Relaxed point defects in Hf3AlC2 (P63/mmc)

Each is one defect in a periodic cell, named by the atoms that it adds and removes. Nearby atoms may have rearranged, and its site needn't be the most stable one. Unless it was free, the lattice is the bulk crystal's, which may come from another functional.

One interstitial Al atom (Al15C28Hf42), relaxed in r2SCAN with the lattice free:
85
Lattice="6.5765 5.6954 0 1.6441 -8.5432 0 0 0 -19.6406" pbc="T T T"
Hf 3.335 -5.666 -19.637
Hf 1.671 -2.829 -19.637
Hf 3.328 0.019 -19.612
Hf 6.622 0.007 -19.637
C 1.684 -4.728 -18.251
C 4.972 -4.728 -18.252
C 6.616 -1.88 -18.252
C 6.616 3.816 -18.252
C 3.328 -1.88 -18.247
C 1.683 0.968 -18.247
C 4.972 0.968 -18.247
Hf 1.686 -6.627 -17.078
Hf 3.328 -3.776 -17.078
Hf 6.616 -3.778 -17.079
Hf 1.679 -0.93 -17.073
Hf 4.974 -0.935 -17.073
Hf 3.33 1.921 -17.073
Hf 6.614 1.915 -17.078
Al 3.324 -5.671 -14.736
Al 1.681 -2.835 -14.736
Al 4.975 -2.834 -14.736
Al 0.034 0.019 -14.736
Al 3.328 0.019 -14.736
Al 6.623 0.019 -14.736
Al 4.975 2.871 -14.736
Hf 1.686 -6.627 -12.395
Hf 3.328 -3.776 -12.395
Hf 6.616 -3.778 -12.394
Hf 1.679 -0.93 -12.4
Hf 4.974 -0.935 -12.4
Hf 3.33 1.921 -12.4
Hf 6.614 1.915 -12.395
C 1.684 -4.728 -11.222
C 4.972 -4.728 -11.221
C 3.328 -1.88 -11.225
C 6.616 -1.88 -11.221
C 1.683 0.968 -11.225
C 4.972 0.968 -11.225
C 6.616 3.816 -11.221
Hf 3.328 0.019 -9.861
Hf 3.335 -5.666 -9.836
Hf 1.671 -2.829 -9.836
Hf 4.976 -2.835 -9.825
Hf 0.033 0.018 -9.825
Hf 6.622 0.007 -9.836
Hf 4.975 2.872 -9.825
C 1.686 -6.627 -8.453
C 3.327 -3.776 -8.453
C 4.976 -0.951 -8.472
C 1.664 -0.924 -8.472
C 3.343 1.931 -8.472
C 6.614 1.915 -8.453
C 6.616 -3.778 -8.447
Hf 1.684 -4.728 -7.281
Hf 3.282 -1.857 -7.32
Hf 4.975 0.917 -7.32
Hf 1.726 0.996 -7.32
Hf 4.979 -4.715 -7.225
Hf 6.624 -1.892 -7.225
Hf 6.602 3.815 -7.225
Al 3.226 -5.693 -4.916
Al 6.616 -3.778 -4.916
Al 1.749 -2.909 -4.916
Al 4.608 -2.392 -4.916
Al 3.328 0.019 -4.916
Al 0.601 0.116 -4.916
Al 6.653 0.115 -4.916
Al 4.776 2.332 -4.916
Hf 1.684 -4.728 -2.551
Hf 4.979 -4.715 -2.608
Hf 6.624 -1.892 -2.608
Hf 6.602 3.815 -2.608
Hf 3.282 -1.857 -2.512
Hf 4.975 0.917 -2.512
Hf 1.726 0.996 -2.512
C 1.686 -6.627 -1.38
C 3.327 -3.776 -1.38
C 6.616 -3.778 -1.385
C 4.976 -0.951 -1.361
C 1.664 -0.924 -1.361
C 3.343 1.931 -1.361
C 6.614 1.915 -1.38
Hf 4.976 -2.835 -0.007
Hf 0.033 0.018 -0.007
Hf 4.975 2.872 -0.007
